Relaxed point defects in CaAl4O7 (C2/c)

Each is one defect in a periodic cell, named by the atoms that it adds and removes. Nearby atoms may have rearranged, and its site needn't be the most stable one. Unless it was free, the lattice is the bulk crystal's, which may come from another functional.

One O vacancy (Al32Ca8O55, charge +2), loosely relaxed in r2SCAN:
95
Lattice="-1.5635 8.8753 5.2204 -1.5635 -8.8753 5.2204 11.2919 0 5.2542" pbc="T T T"
Al 1.647 -0.833 1.561
O 3.301 -0.533 2.175
O 0.591 -0.434 2.904
O 0.541 2.299 3.277
Al 0.318 -5.002 3.873
Ca -1.172 -1.753 3.921
Al 3.675 -0.552 3.934
Al 6.835 -0.555 3.926
O 5.256 0.205 3.932
Al 0.43 3.906 3.897
O -1.122 4.678 3.874
Al 0.858 0.802 4.135
O 3.495 -2.183 4.45
O 2.528 0.541 4.761
O 3.651 4 4.917
O 9.92 -0.434 4.958
O -0.167 0.535 5.525
O 0.805 -5.032 5.61
O 6.254 -3.923 5.62
O 0.848 3.909 5.635
O 7.209 -0.538 5.686
O -0.025 -2.212 5.95
O 6.135 2.145 6.011
O -0.261 6.542 5.993
Al 2.491 -5.315 6.161
Al 8.864 -0.831 6.302
Al 2.516 3.692 6.26
Ca 4.459 -2.672 6.47
O 4.466 -0.289 6.524
Al 6.034 0.487 6.536
Al 2.932 0.556 6.527
Ca -1.955 1.699 6.525
Al -0.383 4.904 6.506
Al 0.544 -3.646 6.643
Ca 10.898 1.447 6.555
O -1.954 4.114 6.559
Ca 4.485 6.208 6.607
Al 6.437 -5.186 6.822
Al 0.1 -0.673 6.759
Al 6.46 3.559 6.915
O 2.861 2.196 7.037
O 2.815 -6.729 7.068
O 9.209 -2.332 7.09
O 2.33 -3.845 7.277
O 1.748 -0.446 7.404
O 8.103 -4.964 7.452
O 8.151 3.845 7.46
O 2.704 4.951 7.465
O 9.123 0.367 7.561
O -0.974 -0.484 8.117
O 5.294 -4.881 8.158
O 5.417 3.974 8.216
O 0.035 -3.88 8.326
O 6.438 0.488 8.29
O -0.008 4.885 8.271
O 5.253 -2.146 8.627
O -1.073 2.231 8.606
O 5.457 6.689 8.628
Al 1.659 5.193 8.844
Al 8.108 0.725 8.925
Al 1.707 -3.647 8.973
Ca -2.735 -1.751 9.131
Al 5.223 -0.493 9.149
Ca 3.69 -6.365 9.151
Al 8.514 -4.964 9.193
O 10.064 -4.192 9.25
Al 2.158 -0.491 9.152
O 3.692 0.333 9.156
Ca 3.695 2.695 9.151
Al 8.623 3.871 9.192
Al 5.665 -3.649 9.321
Al -0.727 0.725 9.378
Al 5.731 5.192 9.459
O 2.117 -2.144 9.672
O 8.45 2.235 9.696
O 8.394 -6.573 9.805
O 7.337 -3.873 9.968
O 0.944 0.492 10.01
O 7.402 4.885 10.033
O 1.985 3.983 10.093
O 8.358 -0.478 10.189
O -1.744 0.364 10.743
O 5.636 -0.455 10.899
O 5.048 -3.841 11.022
O 4.535 2.194 11.263
Al 7.285 -0.671 11.547
Al 6.831 -3.639 11.65
O 2.915 -0.288 11.78
Al 1.349 0.49 11.762
Al 4.452 0.553 11.773
Al 7.768 4.905 11.797
O 7.412 -2.214 12.352
O 7.546 0.538 12.78
O 4.854 0.538 13.539
Al 6.521 0.803 14.17

One Ca vacancy (Al32Ca7O56, charge -1, atomic moments summing to 0.9 μB), loosely relaxed in r2SCAN:
95
Lattice="-1.5635 8.8753 5.2204 -1.5635 -8.8753 5.2204 11.2919 0 5.2542" pbc="T T T"
Al 1.567 -0.765 1.543
O 3.276 -0.499 2.14
O 0.68 -0.587 3.024
O 0.758 2.307 3.41
Al 0.374 -5.008 3.947
Al 3.687 -0.541 3.893
O 5.254 0.247 3.928
Al 0.464 3.896 3.873
Al 6.823 -0.539 3.966
O -1.204 -4.219 4.076
Al 0.882 0.767 4.11
O 3.587 -2.18 4.431
O 2.548 0.486 4.782
O 3.49 3.983 4.869
O -0.162 0.5 5.5
O 6.267 -3.972 5.6
O 0.786 3.968 5.649
O 0.834 -4.927 5.674
O 7.232 -0.499 5.719
O -0.173 -2.238 5.92
O 6.13 2.162 6.033
O -0.314 6.555 6.023
Al 2.451 3.672 6.241
Al 2.491 -5.206 6.264
Al 8.94 -0.769 6.316
O -1.957 -4.521 6.548
Al -0.316 -3.849 6.486
Ca 4.498 -2.696 6.525
Al 2.95 0.532 6.521
Ca -1.954 1.648 6.524
O -1.952 4.125 6.515
O 4.5 -0.28 6.564
Al 6.057 0.523 6.571
Al -0.399 4.935 6.554
Ca 4.457 6.179 6.553
Al 0.115 -0.731 6.712
Al 6.502 -5.205 6.836
Al 6.459 3.67 6.814
O 2.82 -6.714 7.045
O 2.806 2.175 7.04
O 9.256 -2.324 7.056
O 8.17 -4.918 7.424
O 1.765 -0.494 7.375
O 8.115 3.946 7.407
O 2.739 -3.966 7.488
O 2.685 4.904 7.478
O 9.13 0.245 7.691
O -0.95 -0.433 8.049
O 5.465 -4.893 8.209
O 5.431 3.975 8.193
O 0.03 -3.865 8.251
O 6.421 0.527 8.337
O -0.009 4.895 8.302
O 5.355 -2.154 8.642
O -1.039 2.261 8.592
O 5.362 6.698 8.647
Al 1.703 -3.655 8.86
Al 1.666 5.193 8.87
Al 8.1 0.732 8.955
O 10.157 4.655 9.009
Ca 3.695 -6.198 9.147
Ca 10.09 -1.627 9.127
Al 2.146 -0.512 9.135
O 3.692 0.302 9.149
Ca 3.693 2.708 9.147
Al 8.575 3.864 9.133
Al 8.496 -4.98 9.199
Ca -2.708 -1.624 9.17
Al 5.239 -0.512 9.165
Al -0.716 0.734 9.345
Al 5.69 -3.655 9.436
Al 5.72 5.195 9.427
O 8.204 -6.568 9.678
O 2.037 -2.154 9.656
O 8.425 2.258 9.708
O 7.364 -3.869 10.045
O 0.962 0.524 9.964
O 7.395 4.896 9.993
O 1.954 3.971 10.103
O 8.264 8.284 10.055
O 8.333 -0.433 10.252
O -1.748 0.249 10.608
O 4.655 -3.965 10.81
O 5.618 -0.493 10.925
O 4.579 2.176 11.255
Al 7.268 -0.733 11.588
O 2.885 -0.281 11.736
Al 1.328 0.521 11.73
Al 7.787 4.934 11.74
Al 7.696 -3.851 11.81
Al 4.434 0.534 11.778
O 7.552 -2.241 12.378
O 7.544 0.498 12.802
O 4.834 0.493 13.519
Al 6.502 0.767 14.193

One Al vacancy (Al31Ca8O56, charge -3), loosely relaxed in r2SCAN:
95
Lattice="-1.5635 8.8753 5.2204 -1.5635 -8.8753 5.2204 11.2919 0 5.2542" pbc="T T T"
Ca -0.125 1.827 1.293
Al 1.819 -0.889 1.532
O 3.528 -0.647 2.136
O 0.882 -0.617 2.964
O 1 2.185 3.086
Ca -0.992 -1.681 3.807
Al 6.961 -0.532 3.783
Al 3.844 -0.593 3.915
Al 0.241 -4.917 4.007
Al 1.104 0.8 4.041
O 5.392 0.229 4.066
O 3.535 -2.187 4.508
O 2.761 0.521 4.768
O 3.212 -4.875 5.025
O 3.175 4.079 5.043
O 0.081 0.405 5.429
O 7.445 -0.406 5.533
O 5.996 -3.968 5.65
O 0.541 -4.978 5.782
O -0.238 -2.305 5.877
O 5.989 2.178 6.016
O -0.057 6.459 5.983
Al 9.107 -0.721 6.144
O 0.484 3.462 6.148
Al 6.126 0.483 6.346
Al 2.2 -5.265 6.402
Ca -1.501 1.878 6.358
Al 2.189 3.531 6.381
Al 3.059 0.472 6.528
Al -0.451 4.859 6.529
Ca 4.228 6.042 6.632
Al -0.58 -3.843 6.682
Ca 4.25 -2.817 6.687
Al 0.219 -0.826 6.675
O 4.604 -0.367 6.663
Al 6.339 -5.153 6.932
Al 6.284 3.66 6.887
O 9.292 -2.21 7.015
O 2.723 -6.774 7.094
O 2.823 2.069 7.116
O 1.913 -0.653 7.337
O 9.366 0.508 7.393
O 7.87 3.957 7.543
O 7.916 -4.795 7.646
O 2.492 4.765 7.646
O 2.442 -4.096 7.687
O -0.751 -0.329 8.039
O 6.624 0.442 8.113
O 5.209 -4.874 8.252
O -0.223 -3.369 8.307
O 5.208 3.955 8.253
O -0.218 5.063 8.37
O 5.293 -2.195 8.696
O -1.025 2.342 8.7
O 9.763 4.946 8.746
O 5.314 6.648 8.656
Al 8.281 0.788 8.751
O 9.99 -4.145 8.905
Al 1.341 -3.597 9
Ca -2.352 -1.888 9.006
Al 5.356 -0.485 8.982
Al 1.462 5.204 8.975
Al 2.234 -0.556 9.114
Ca 3.383 -6.038 9.248
O 3.773 0.284 9.2
Ca 3.482 2.755 9.241
Al -0.586 0.802 9.355
Al 8.475 3.975 9.352
Al 8.468 -4.896 9.488
Al 5.544 -3.697 9.548
Al 5.542 5.149 9.522
O 8.549 2.252 9.634
O 8.523 -6.632 9.67
O 1.982 -2.131 9.75
O 8.535 -0.466 9.957
O 1.121 0.576 9.954
O 8.601 8.361 9.981
O 7.111 4.78 10.23
O 7.118 -4.016 10.255
O 5.845 -0.333 10.732
O 4.396 -4.008 10.846
O -1.52 0.351 10.752
O 4.509 2.227 11.294
Al 7.514 -0.629 11.368
O 9.191 -4.639 11.475
O 9.216 4.222 11.518
Al 1.469 0.512 11.728
Al 4.602 0.538 11.652
O 3.04 -0.261 11.868
Al 7.675 4.939 12.011
Al 7.676 -3.881 12.143
O 7.737 -2.123 12.181
O 7.783 0.64 12.565
O 5.102 0.404 13.385
Al 6.781 0.761 14.001

One Al vacancy (Al31Ca8O56, charge -2, atomic moments summing to 0.8 μB), loosely relaxed in r2SCAN:
95
Lattice="-1.5635 8.8753 5.2204 -1.5635 -8.8753 5.2204 11.2919 0 5.2542" pbc="T T T"
Ca -0.232 1.777 1.182
Al 1.8 -0.841 1.535
O 3.486 -0.61 2.167
O 0.819 -0.459 2.938
O 0.943 2.143 3.158
Ca -1.047 -1.701 3.811
Al 6.947 -0.526 3.781
Al 3.846 -0.59 3.941
Al 0.269 -4.922 3.987
O 5.38 0.246 4.058
Al 1.084 0.723 4.204
O 3.526 -2.188 4.502
O 2.731 0.496 4.818
O 3.252 -4.886 4.995
O 3.203 4.025 4.99
O 7.425 -0.416 5.532
O 0.025 0.405 5.517
O 6.032 -3.97 5.644
O 0.579 -4.967 5.764
O -0.261 -2.294 5.885
O 6.002 2.178 6.016
O 0.519 3.489 6.04
O -0.098 6.508 6
Al 9.078 -0.719 6.146
Al 2.243 -5.24 6.379
Al 6.123 0.488 6.352
Ca -1.602 1.862 6.396
Al 2.221 3.544 6.357
Al -0.425 4.869 6.499
Al 3.064 0.472 6.594
Ca 4.266 6.051 6.626
Al -0.562 -3.854 6.65
Ca 4.29 -2.815 6.68
Al 0.19 -0.852 6.748
O 4.602 -0.372 6.654
Al 6.371 -5.158 6.921
Al 6.303 3.661 6.878
O 9.29 -2.206 7.008
O 2.696 -6.755 7.108
O 2.821 2.085 7.121
O 1.885 -0.638 7.369
O 9.335 0.518 7.391
O 7.893 3.939 7.53
O 7.96 -4.804 7.626
O 2.512 4.79 7.604
O 2.502 -4.071 7.66
O -0.781 -0.38 8.11
O 6.604 0.451 8.12
O 5.259 -4.877 8.25
O 5.23 3.966 8.241
O -0.193 -3.471 8.292
O -0.185 5.045 8.342
O 5.316 -2.197 8.691
O -1.028 2.332 8.674
O 9.777 4.914 8.741
O 5.319 6.658 8.651
Al 8.253 0.789 8.756
O 10.016 -4.138 8.934
Al 1.385 -3.615 8.973
Ca -2.412 -1.88 9.01
Al 5.348 -0.493 8.984
Al 1.493 5.199 8.952
Al 2.219 -0.562 9.148
Ca 3.455 -6.027 9.236
O 3.762 0.279 9.186
Ca 3.513 2.759 9.239
Al 8.471 3.957 9.326
Al -0.599 0.808 9.375
Al 8.478 -4.888 9.462
Al 5.577 -3.694 9.544
Al 5.561 5.158 9.509
O 8.507 -6.628 9.644
O 8.547 2.244 9.643
O 1.972 -2.148 9.756
O 8.517 -0.469 9.957
O 1.099 0.565 9.979
O 8.595 8.404 10.008
O 7.156 -4.002 10.249
O 7.141 4.801 10.209
O 5.828 -0.349 10.734
O 4.422 -4.011 10.833
O -1.546 0.427 10.788
O 4.525 2.223 11.289
Al 7.493 -0.649 11.366
O 9.216 -4.683 11.486
O 9.241 4.224 11.535
Al 4.589 0.535 11.645
Al 1.451 0.528 11.752
O 3.02 -0.254 11.861
Al 7.69 4.949 11.979
Al 7.703 -3.895 12.153
O 7.736 -2.133 12.185
O 7.763 0.629 12.558
O 5.086 0.403 13.38
Al 6.755 0.757 13.983

One interstitial O atom (Al32Ca8O57, charge -2), loosely relaxed in r2SCAN:
97
Lattice="-1.5635 8.8753 5.2204 -1.5635 -8.8753 5.2204 11.2919 0 5.2542" pbc="T T T"
Al 1.708 -0.749 1.559
O 3.378 -0.539 2.165
O 0.674 -0.444 2.945
O 0.512 2.271 3.35
Al 0.391 -4.906 3.829
O 5.295 0.245 3.84
Al 0.361 3.948 3.752
Ca -1.111 -1.633 3.874
Al 6.793 -0.674 3.94
Al 3.725 -0.543 3.952
O -1.144 -4.056 4.08
O -1.195 4.733 4.076
Al 0.887 0.799 4.18
O 3.582 -2.201 4.431
O 2.541 0.493 4.803
O 3.516 3.949 4.829
O 9.969 -0.139 4.912
O -0.177 0.492 5.547
O -0.089 -8.366 5.57
O 0.782 -4.913 5.608
O 0.8 3.96 5.555
O 7.228 -0.589 5.699
O -0.255 6.66 5.941
O -0.283 -2.215 5.982
O 6.218 2.123 5.984
Al 2.436 -5.238 6.223
Al 8.952 -0.635 6.217
Al 2.45 3.668 6.194
Al -0.451 4.984 6.341
Al -0.412 -3.88 6.417
O 4.522 -0.328 6.394
Ca 10.933 1.693 6.443
Ca 4.572 -2.834 6.51
Al 6.066 0.485 6.518
Ca 4.475 6.173 6.524
Al 2.981 0.498 6.596
O -1.95 -4.688 6.738
Al 0.094 -0.733 6.791
Al 6.503 3.616 6.827
Al 6.5 -5.494 6.895
O 9.449 -2.12 6.959
O 2.776 2.167 7.005
O 2.626 -6.735 7.085
O 2.754 -3.994 7.439
O 1.756 -0.527 7.385
O 2.701 4.896 7.435
O 8.058 -4.489 7.506
O 9.127 0.532 7.526
O 8.167 3.895 7.472
O -0.017 4.991 8.145
O 0.054 -3.918 8.191
O -0.861 -0.432 8.211
O 5.478 3.813 8.219
O 5.483 -4.955 8.283
O 6.444 0.472 8.274
O -1 2.304 8.598
O 5.377 -2.189 8.664
O 5.208 6.537 8.717
Al 1.709 -3.694 8.812
Al 1.639 5.213 8.791
O 3.718 0.259 8.918
Al 8.096 0.766 8.91
Ca 3.709 -6.206 9.086
Al 8.564 -4.817 9.147
Al 2.178 -0.544 9.158
Al 5.26 -0.535 9.167
Ca 3.562 2.705 9.178
Al 8.552 3.903 9.231
Al -0.618 0.817 9.421
Al 5.725 -3.697 9.463
Al 5.65 5.04 9.458
O 8.564 -6.461 9.633
O 2.047 -2.199 9.626
O 8.423 2.259 9.731
O 1.05 0.535 10.016
O 1.803 3.956 10.001
O 7.347 4.94 10.031
O 7.383 -3.911 10.121
O 8.352 -0.49 10.117
O 4.648 4.616 10.801
O 4.704 -3.978 10.868
O 5.684 -0.416 10.888
O 3.761 2.171 11.319
Al 7.33 -0.783 11.522
O 3.014 -0.364 11.684
Al 1.497 0.53 11.796
Ca 9.299 1.707 11.821
Al 7.759 5.089 11.77
Al 7.766 -3.925 11.852
Al 4.567 0.698 11.857
O 9.274 4.18 11.868
O 7.593 -2.296 12.341
O 5.955 1.926 12.347
O 7.802 0.255 12.856
O 4.894 0.211 13.574
Al 6.518 1.009 13.873
Ca 8.5 -1.49 14.375

One interstitial O atom (Al32Ca8O57, charge -1, atomic moments summing to 0.9 μB), loosely relaxed in r2SCAN:
97
Lattice="-1.5635 8.8753 5.2204 -1.5635 -8.8753 5.2204 11.2919 0 5.2542" pbc="T T T"
Al 1.653 -0.756 1.563
O 3.32 -0.545 2.173
O 0.63 -0.45 2.948
O 0.506 2.27 3.342
Al 0.406 -4.914 3.825
O 5.264 0.232 3.836
Al 0.378 3.943 3.77
Ca -1.124 -1.642 3.911
Al 3.697 -0.553 3.947
Al 6.777 -0.649 3.962
O -1.179 4.737 4.047
O -1.126 -4.073 4.097
Al 0.864 0.794 4.174
O 3.587 -2.207 4.437
O 2.52 0.486 4.795
O 3.529 3.947 4.833
O 9.922 -0.202 4.907
O -0.144 -8.384 5.56
O 0.816 -4.922 5.603
O -0.177 0.485 5.552
O 0.814 3.953 5.565
O 7.207 -0.573 5.71
O -0.274 6.647 5.947
O -0.259 -2.225 5.99
O 6.212 2.132 5.993
Al 2.462 -5.239 6.221
Al 8.923 -0.65 6.25
Al 2.466 3.665 6.196
Al -0.396 -3.895 6.407
O 4.503 -0.308 6.443
Al -0.417 4.976 6.372
Ca 4.551 -2.803 6.506
Al 6.05 0.503 6.542
Ca 10.901 1.719 6.455
Ca 4.479 6.141 6.51
Al 2.95 0.506 6.567
Ca -1.962 1.706 6.551
O -1.984 4.184 6.631
O -1.945 -4.699 6.684
Al 0.092 -0.739 6.8
Al 6.517 3.628 6.823
Al 6.562 -5.369 6.906
O 9.415 -2.128 7.002
O 2.796 2.167 7.013
O 2.714 -6.74 7.057
O 1.75 -0.501 7.411
O 2.727 4.884 7.446
O 8.121 -4.547 7.509
O 2.779 -4.015 7.453
O 9.109 0.556 7.514
O 8.179 3.919 7.458
O 0.062 -3.939 8.183
O -0.919 -0.425 8.182
O 5.499 3.843 8.221
O 0.02 4.972 8.164
O 5.54 -4.962 8.3
O 6.433 0.484 8.296
O 5.38 -2.198 8.63
O -1.022 2.295 8.602
O 5.255 6.577 8.693
Al 1.716 -3.701 8.811
Al 1.672 5.194 8.807
Al 8.093 0.786 8.912
O 3.724 0.275 9.022
Ca 3.731 -6.197 9.091
Ca 3.628 2.71 9.133
Al 8.577 -4.81 9.182
Al 5.259 -0.557 9.154
Al 2.177 -0.539 9.186
Al 8.566 3.914 9.213
Al -0.662 0.801 9.415
Al 5.685 5.082 9.448
Al 5.736 -3.681 9.468
O 8.459 -6.475 9.59
O 2.048 -2.204 9.623
O 8.429 2.277 9.729
O 0.995 0.506 10.02
O 1.878 3.942 10.025
O 7.377 4.96 10.036
O 7.402 -3.859 10.116
O 8.347 -0.468 10.121
O 4.676 4.674 10.8
O 4.71 -3.975 10.858
O 5.653 -0.521 10.898
O 3.905 2.167 11.384
Al 7.326 -0.778 11.513
O 2.949 -0.366 11.649
Al 1.416 0.492 11.795
Al 4.505 0.555 11.814
Al 7.799 5.09 11.773
Al 7.786 -3.899 11.854
O 5.911 1.926 12.079
O 7.633 -2.267 12.353
O 7.708 0.345 12.815
O 4.834 0.301 13.56
Al 6.477 0.934 13.943
Ca 8.506 -1.516 14.387

One interstitial Ca atom (Al32Ca9O56, charge +2), loosely relaxed in r2SCAN:
97
Lattice="-1.5635 8.8753 5.2204 -1.5635 -8.8753 5.2204 11.2919 0 5.2542" pbc="T T T"
Ca -0.195 1.755 1.271
Al 1.73 -0.778 1.568
O 3.4 -0.549 2.18
O 0.739 -0.409 2.949
O 0.582 2.319 3.395
Al 6.741 -0.464 3.713
Ca -0.993 -1.736 3.847
Al 3.702 -0.534 3.944
Al 0.295 -4.984 3.964
Al 0.318 3.925 3.951
O 5.232 0.313 4.149
Al 0.959 0.821 4.184
O 3.472 -2.141 4.517
O 2.629 0.583 4.814
O 3.296 -4.893 4.933
O 3.353 4.038 5.01
O 7.341 -0.391 5.487
O -0.007 0.472 5.583
O 0.655 -5.007 5.721
O 5.982 -4.026 5.737
O 0.63 3.866 5.723
O -0.184 -2.281 6.003
O -0.202 6.589 6.019
O 6.146 2.262 6.08
Al 8.969 -0.734 6.16
Al 2.336 -5.232 6.341
Al 6.134 0.556 6.415
Al 2.307 3.639 6.359
Ca -1.778 1.712 6.452
Al -0.501 4.979 6.546
Al -0.418 -3.884 6.592
Al 3.011 0.563 6.563
Ca 4.227 6.085 6.623
Ca 4.293 -2.704 6.655
Al 0.253 -0.782 6.772
O 4.571 -0.217 6.828
Al 6.306 -5.244 6.981
Al 6.398 3.725 6.976
O 2.727 -6.722 7.137
O 9.24 -2.192 7.077
O 2.723 2.152 7.153
O 9.297 0.545 7.33
O 1.928 -0.569 7.418
O 7.982 -4.904 7.511
O 2.548 -3.996 7.571
O 2.503 4.889 7.572
O 8.009 4.22 7.663
O -0.711 -0.421 8.175
O 6.634 0.437 8.173
O 5.285 3.936 8.325
O -0.184 5.01 8.314
Ca 7.474 6.66 8.272
O 5.312 -4.975 8.397
O -0.112 -3.833 8.36
O -0.99 2.3 8.594
O 5.34 -2.238 8.659
O 5.265 6.641 8.728
Al 8.282 0.781 8.752
O 10.02 -4.218 8.958
Al 1.568 -3.636 8.965
Al 5.358 -0.534 8.964
O 10.082 4.798 9.039
Al 1.5 5.235 8.951
Ca -2.327 -1.684 9.104
Al 2.224 -0.54 9.186
Ca 3.517 -6.145 9.266
Al 8.461 -5.021 9.259
Ca 3.504 2.709 9.29
Al -0.55 0.827 9.395
O 3.801 0.214 9.502
Al 8.56 3.974 9.478
Al 5.617 -3.69 9.576
O 8.538 2.26 9.636
Al 5.448 5.111 9.611
O 8.478 -6.713 9.669
O 1.941 -2.137 9.75
O 8.416 8.162 9.882
O 8.607 -0.439 9.998
O 1.123 0.585 10.042
O 7.188 5.011 10.126
O 7.275 -4.054 10.18
O -1.622 0.4 10.717
O 5.865 -0.51 10.77
O 4.622 -3.81 11.04
Al 7.543 -0.703 11.333
O 4.483 2.147 11.348
Al 4.508 0.423 11.501
O 9.206 4.209 11.497
O 9.345 -4.73 11.694
Al 1.428 0.544 11.814
Al 7.798 -3.957 11.913
Al 7.664 4.991 11.966
O 2.962 -0.312 12.083
O 7.768 -2.219 12.233
O 7.772 0.457 12.645
O 5.082 0.185 13.309
Al 6.675 0.704 13.99

One interstitial Al atom (Al33Ca8O56, charge +3), loosely relaxed in r2SCAN:
97
Lattice="-1.5635 8.8753 5.2204 -1.5635 -8.8753 5.2204 11.2919 0 5.2542" pbc="T T T"
Ca -0.285 1.585 1.266
Al 1.731 -0.809 1.546
O 3.369 -0.523 2.193
O 0.683 -0.421 2.879
O 0.524 2.271 3.354
Al 6.84 -0.498 3.782
Al 0.352 -4.959 3.899
Ca -1.064 -1.615 3.864
Al 3.758 -0.552 3.937
Al 0.38 3.891 3.907
Al 0.983 0.779 4.123
O 5.29 0.269 4.207
O 3.527 -2.167 4.481
O 2.623 0.522 4.79
O 3.407 -4.912 4.899
O 3.406 3.968 4.902
O -0.012 0.411 5.505
O 6.131 -3.975 5.624
O 7.323 -0.45 5.564
O 0.704 -4.969 5.651
O 0.716 3.846 5.663
O -0.225 -2.283 5.956
O -0.186 6.562 5.978
O 6.111 2.205 6.059
Al 8.939 -0.721 6.227
Al 2.393 -5.224 6.282
Al 2.403 3.63 6.28
Al 6.039 0.508 6.357
Al -0.373 -3.882 6.544
Al 2.943 0.522 6.548
Ca -1.562 1.672 6.497
Al -0.384 4.948 6.515
Ca 4.368 -2.735 6.583
Ca 4.398 6.095 6.593
Al 0.166 -0.805 6.765
Al 6.428 -5.134 6.871
O 4.492 -0.277 6.855
Al 6.456 3.671 6.915
O 2.795 -6.709 7.082
O 9.272 -2.202 7.098
O 2.746 2.138 7.097
O 1.807 -0.534 7.439
O 2.62 -3.989 7.507
O 9.205 0.519 7.511
O 2.623 4.842 7.53
O 8.098 3.927 7.608
O -0.963 -0.343 8.038
O 6.508 0.454 8.166
O 5.5 -4.956 8.298
O -0.058 -3.898 8.288
O 5.427 3.966 8.308
O -0.072 4.968 8.268
O 5.313 -2.241 8.64
O -1.005 2.295 8.593
O 5.308 6.696 8.629
O 10.047 -4.197 8.837
Al 8.093 0.747 8.834
Al 1.634 -3.661 8.908
Al 5.228 -0.535 8.897
O 10.099 4.674 8.895
Al 1.61 5.211 8.903
Ca 3.623 2.806 9.116
Ca 3.643 -6.128 9.228
Ca -2.627 -1.675 9.2
Al 2.175 -0.542 9.195
Al -0.648 0.782 9.368
Al 8.512 3.997 9.405
Al 5.686 -3.68 9.539
O 3.729 0.29 9.486
Al 5.668 5.251 9.503
O 8.463 -6.573 9.699
O 1.98 -2.167 9.713
Al 8.694 -4.876 9.77
O 7.972 2.271 9.938
O 0.997 0.515 10.004
O 8.516 -0.371 10.127
O 8.44 8.492 10.053
O 7.325 -3.869 10.24
O 7.326 5.059 10.154
O 5.788 -0.462 10.718
O -1.669 0.376 10.715
O 4.623 -3.979 10.892
O 4.988 2.137 11.182
Al 6.795 2.154 11.317
Al 7.39 -0.749 11.402
O 9.322 -4.641 11.52
Al 4.432 0.408 11.486
O 9.347 4.148 11.456
Al 1.355 0.541 11.76
O 2.892 -0.272 11.963
Al 7.839 4.981 11.981
Al 7.762 -3.854 12.102
O 6.658 3.645 12.319
O 7.706 -2.121 12.402
O 7.418 0.859 12.41
O 4.929 0.476 13.327
Al 6.501 0.852 14.066

One interstitial Al atom (Al33Ca8O56, charge +2, atomic moments summing to 0.3 μB), loosely relaxed in r2SCAN:
97
Lattice="-1.5635 8.8753 5.2204 -1.5635 -8.8753 5.2204 11.2919 0 5.2542" pbc="T T T"
Ca -0.297 1.593 1.271
Al 1.728 -0.798 1.547
O 3.366 -0.519 2.197
O 0.685 -0.422 2.886
O 0.564 2.277 3.338
Al 6.84 -0.506 3.79
Al 0.351 -4.959 3.891
Ca -1.073 -1.62 3.858
Al 3.758 -0.551 3.94
Al 0.373 3.89 3.903
Al 0.983 0.783 4.125
O 5.291 0.269 4.206
O 3.531 -2.167 4.482
O 2.624 0.522 4.795
O 3.405 -4.912 4.899
O 3.413 3.968 4.904
O -0.006 0.412 5.51
O 0.707 -4.967 5.645
O 6.131 -3.975 5.624
O 7.32 -0.458 5.566
O 0.724 3.861 5.659
O -0.219 -2.283 5.952
O -0.175 6.574 5.975
O 6.112 2.201 6.063
Al 8.94 -0.733 6.222
Al 2.391 -5.224 6.282
Al 2.406 3.633 6.28
Al 6.046 0.504 6.367
Al -0.376 -3.884 6.538
Ca -1.575 1.681 6.478
Al -0.381 4.962 6.513
Ca 4.372 -2.733 6.586
Al 2.945 0.524 6.553
Ca 4.404 6.093 6.597
Al 0.166 -0.806 6.767
Al 6.415 -5.134 6.882
O 4.494 -0.275 6.85
Al 6.46 3.672 6.916
O 2.785 -6.709 7.089
O 9.269 -2.213 7.094
O 2.749 2.142 7.099
O 1.81 -0.536 7.441
O 2.62 -3.987 7.506
O 9.211 0.5 7.502
O 2.623 4.849 7.528
O 8.099 3.942 7.601
O -0.955 -0.35 8.046
O 6.521 0.437 8.166
O 5.485 -4.943 8.307
O -0.054 -3.903 8.282
O 5.416 3.973 8.296
O -0.069 4.975 8.268
O 5.301 -2.238 8.638
O -0.994 2.297 8.584
O 5.301 6.689 8.636
O 10.047 -4.199 8.837
Al 8.111 0.76 8.836
Al 1.632 -3.665 8.907
Al 5.234 -0.533 8.912
O 10.11 4.707 8.88
Al 1.612 5.211 8.903
Ca 3.628 2.8 9.128
Ca 3.649 -6.13 9.231
Ca -2.63 -1.671 9.194
Al 2.177 -0.545 9.198
Al -0.649 0.786 9.367
Al 8.541 3.981 9.397
Al 5.684 -3.67 9.544
O 3.726 0.292 9.479
Al 5.676 5.242 9.505
O 8.455 -6.577 9.706
O 1.979 -2.171 9.715
Al 8.686 -4.877 9.759
O 8.006 2.272 9.932
O 0.997 0.513 10.007
O 8.51 -0.382 10.123
O 7.336 5.045 10.143
O 8.439 8.488 10.052
O 7.322 -3.864 10.241
O 5.764 -0.492 10.733
O -1.668 0.392 10.719
O 4.617 -3.982 10.891
O 4.933 2.139 11.208
Al 6.768 2.149 11.285
Al 7.381 -0.743 11.402
O 9.321 -4.642 11.511
Al 4.424 0.405 11.503
O 9.356 4.162 11.464
Al 1.355 0.544 11.762
O 2.883 -0.287 11.964
Al 7.834 4.971 11.973
Al 7.767 -3.845 12.1
O 6.646 3.641 12.321
O 7.711 -2.115 12.4
O 7.413 0.856 12.412
O 4.924 0.466 13.338
Al 6.505 0.848 14.06
